Relaxed structures: Im-3m W(110) on Pm-3m YbIn(100)

6 cells of W(110) on 3 of YbIn(100), with [1-1-1] along [011]; the film is strained by +2.6% and −3.3% in the plane and +0.4% along its normal. The learned potential PET-MAD placed the film on the substrate, for up to three pairs of terminations. DFT then relaxed up to 6 Å on each side of the interface, with the rest of the substrate held and the rest of the film rigid, and the same atoms of each slab alone.

The interface (In12W36Yb12), relaxed in r2SCAN+rVV10:
60
Lattice="3.7409 3.7409 0 -7.4818 3.7409 0 0 0 40.32" pbc="T T F"
Yb -7.48 3.739 6.786
Yb -3.739 3.739 6.786
Yb 0.002 3.739 6.786
In -1.869 1.871 8.65
In 1.872 1.871 8.65
In -1.869 5.612 8.65
Yb -3.741 3.738 10.662
Yb 0 3.738 10.662
Yb -3.741 7.479 10.662
In -1.87 1.87 12.612
In 1.871 1.87 12.612
In -1.871 5.611 12.612
Yb 0 0 14.483
Yb -3.741 3.741 14.483
Yb 0 3.741 14.483
In -1.808 1.948 16.381
In 1.873 1.873 16.392
In -1.933 5.538 16.381
Yb 0.003 0.006 18.296
Yb 0.142 3.905 18.347
Yb -3.883 3.584 18.351
In 1.874 1.879 20.048
In -1.547 2.051 20.051
In -2.193 5.439 20.052
W -5.896 3.477 22.329
W 2.166 4.029 22.331
W 0.285 2.175 22.363
W -2.84 2.842 22.376
W -0.887 4.668 22.377
W -4.016 5.331 22.362
W 0.006 0.013 24.564
W 1.876 1.883 24.579
W -1.247 2.498 24.576
W -4.357 3.139 24.574
W 0.628 4.368 24.574
W -2.482 5.01 24.576
W 0.317 2.193 26.822
W -2.801 2.819 26.82
W -5.918 3.443 26.823
W 2.189 4.064 26.823
W -0.928 4.689 26.82
W -4.046 5.315 26.822
W 0.006 0.013 29.067
W 1.877 1.883 29.067
W -1.241 2.507 29.067
W -4.358 3.13 29.067
W 0.63 4.377 29.067
W -2.488 5.001 29.067
W 0.32 2.193 31.301
W -2.797 2.817 31.301
W -5.915 3.44 31.301
W 2.191 4.064 31.301
W -0.927 4.687 31.301
W -4.044 5.311 31.301
W -1.233 2.501 33.457
W -4.351 3.124 33.457
W -7.468 3.748 33.457
W 0.637 4.371 33.457
W -2.48 4.995 33.457
W -5.598 5.618 33.457

The strained slab of Im-3m W(110) alone (W36), relaxed in r2SCAN+rVV10:
36
Lattice="3.7409 3.7409 0 -7.4818 3.7409 0 0 0 25.6" pbc="T T F"
W 0.32 2.2 7.256
W -2.798 2.824 7.256
W -5.915 3.447 7.257
W 2.19 4.071 7.256
W -0.927 4.694 7.256
W -4.045 5.317 7.256
W 0.006 0.018 9.428
W 1.876 1.888 9.428
W -1.241 2.512 9.428
W -4.359 3.135 9.428
W 0.629 4.382 9.428
W -2.488 5.006 9.428
W 0.317 2.2 11.68
W -2.801 2.824 11.68
W -5.918 3.447 11.68
W 2.187 4.071 11.68
W -0.93 4.694 11.68
W -4.048 5.317 11.68
W 0.005 0.018 13.922
W 1.875 1.889 13.922
W -1.242 2.512 13.922
W -4.36 3.136 13.922
W 0.628 4.383 13.922
W -2.489 5.006 13.922
W 0.318 2.199 16.157
W -2.799 2.822 16.157
W -5.917 3.446 16.157
W 2.189 4.069 16.157
W -0.929 4.693 16.157
W -4.046 5.316 16.157
W 0.012 0.012 18.313
W 1.882 1.883 18.313
W -1.235 2.506 18.313
W -4.353 3.13 18.313
W 0.635 4.377 18.313
W -2.482 5 18.313

The interface (In12W36Yb12), relaxed in r2SCAN+rVV10:
60
Lattice="3.7409 3.7409 0 -7.4818 3.7409 0 0 0 40.96" pbc="T T F"
In -1.868 1.869 6.748
In -5.609 5.61 6.748
In -1.868 5.61 6.748
Yb -7.477 3.741 8.629
Yb -3.736 3.741 8.629
Yb 0.005 3.741 8.629
In -1.868 1.87 10.523
In -5.609 5.611 10.523
In -1.868 5.611 10.523
Yb 0 0 12.519
Yb -3.741 3.741 12.519
Yb 0 3.741 12.519
In -1.87 1.87 14.389
In 1.871 1.87 14.389
In -1.871 5.611 14.389
Yb -3.739 3.74 16.297
Yb 0.001 3.743 16.29
Yb -3.74 7.477 16.29
In -1.864 1.872 18.191
In -5.614 5.604 18.189
In -1.866 5.608 18.217
Yb -3.733 3.735 20.209
Yb 0.037 3.747 20.215
Yb -3.763 7.457 20.209
W 1.891 3.684 22.845
W 0.02 1.814 22.877
W -3.069 2.405 22.879
W -1.262 4.317 22.877
W -4.371 4.964 22.892
W -2.438 6.794 22.866
W -1.542 2.124 25.088
W -4.663 2.752 25.088
W 0.337 3.993 25.086
W -2.777 4.615 25.089
W -5.899 5.243 25.089
W -4.035 7.117 25.087
W 0.021 1.813 27.338
W -3.094 2.435 27.337
W 1.891 3.683 27.337
W -1.228 4.308 27.336
W -4.346 4.933 27.337
W -2.471 6.8 27.336
W -1.537 2.125 29.58
W -4.655 2.748 29.58
W 0.333 3.995 29.58
W -2.784 4.619 29.58
W -5.902 5.242 29.58
W -4.031 7.113 29.58
W 0.023 1.811 31.814
W -3.094 2.435 31.814
W 1.894 3.682 31.814
W -1.224 4.305 31.814
W -4.341 4.929 31.814
W -2.471 6.799 31.814
W -1.53 2.119 33.97
W -4.647 2.742 33.97
W 0.34 3.989 33.97
W -2.777 4.613 33.97
W -5.895 5.236 33.97
W -4.024 7.107 33.97
